Relaxed structures: Pm-3m SrMg(110) on Pm-3m YAg(110)

3 cells of SrMg(110) on 4 of YAg(110), with [1-11] along [001]; the film is strained by −0.2% and −0.2% in the plane and +0.0% along its normal. The learned potential PET-MAD placed the film on the substrate, for up to three pairs of terminations. DFT then relaxed up to 6 Å on each side of the interface, with the rest of the substrate held and the rest of the film rigid, and the same atoms of each slab alone.

The interface (20 Ag, 12 Mg, 12 Sr and 20 Y atoms), relaxed in r2SCAN+rVV10:
64
Lattice="7.22 0 0 0 10.2106 0 0 0 35.84" pbc="T T F"
Y 0.001 5.102 6.947
Y 3.611 5.102 6.947
Y 0.001 10.208 6.947
Y 3.611 10.208 6.947
Ag 1.804 2.549 7.164
Ag 5.414 2.549 7.164
Ag 1.804 7.654 7.164
Ag 5.414 7.654 7.164
Ag 1.806 5.102 9.42
Ag 5.416 5.102 9.42
Ag 1.806 10.207 9.42
Ag 5.416 10.207 9.42
Y 3.609 2.548 9.528
Y 7.219 2.548 9.528
Y 3.609 7.653 9.528
Y 7.219 7.653 9.528
Y 0 0 12.06
Y 3.61 0 12.06
Ag 1.805 2.553 12.06
Ag 5.415 2.553 12.06
Y 0 5.105 12.06
Y 3.61 5.105 12.06
Ag 1.805 7.658 12.06
Ag 5.415 7.658 12.06
Ag 1.803 0.023 14.563
Y 3.608 2.554 14.59
Y 7.217 2.555 14.634
Ag 1.782 5.097 14.574
Ag 5.411 5.088 14.565
Y 0.002 7.656 14.569
Y 3.61 7.658 14.596
Ag 5.449 10.205 14.564
Y 3.649 0.029 17.046
Y 3.586 5.092 17.057
Y 7.12 5.186 17.089
Ag 1.844 7.586 17.107
Ag 5.382 7.742 17.102
Y 0.113 10.141 17.09
Ag 1.756 2.54 17.212
Ag 5.468 2.59 17.204
Mg 7.219 7.674 19.436
Mg 2.149 0.844 19.865
Mg 5.106 4.362 19.892
Sr 3.614 7.701 19.908
Sr 5.818 1.006 20.131
Sr 1.434 4.196 20.147
Mg 0.009 2.603 22.909
Sr 6.115 6.014 22.877
Sr 1.134 9.405 22.869
Sr 3.623 2.603 22.98
Mg 2.536 6.051 22.962
Mg 4.716 9.367 22.958
Sr 6.03 0.903 25.863
Sr 1.216 4.307 25.863
Sr 3.623 7.71 25.863
Mg 2.425 0.904 25.974
Mg 4.831 4.308 25.974
Mg 0.018 7.711 25.974
Mg 0.015 2.607 28.662
Mg 2.422 6.011 28.662
Mg 4.829 9.414 28.662
Sr 3.625 2.606 28.88
Sr 6.032 6.009 28.88
Sr 1.218 9.413 28.88

The strained slab of Pm-3m SrMg(110) alone (12 Mg and 12 Sr atoms), relaxed in r2SCAN+rVV10:
24
Lattice="7.22 0 0 0 10.2106 0 0 0 22.4" pbc="T T F"
Sr 6.047 0.903 6.701
Sr 1.199 4.318 6.699
Sr 3.62 7.715 6.701
Mg 2.441 0.929 6.982
Mg 4.805 4.297 6.977
Mg 0.009 7.715 6.986
Mg 0.023 2.609 9.597
Mg 2.415 6.008 9.591
Mg 4.839 9.416 9.59
Sr 3.631 2.611 9.79
Sr 6.024 6.012 9.778
Sr 1.227 9.417 9.779
Sr 6.025 0.91 12.667
Sr 1.212 4.314 12.667
Sr 3.619 7.717 12.667
Mg 2.42 0.911 12.778
Mg 4.827 4.314 12.778
Mg 0.014 7.718 12.778
Mg 0.011 2.614 15.466
Mg 2.417 6.017 15.466
Mg 4.824 9.421 15.466
Sr 3.62 2.612 15.684
Sr 6.027 6.016 15.684
Sr 1.214 9.419 15.684
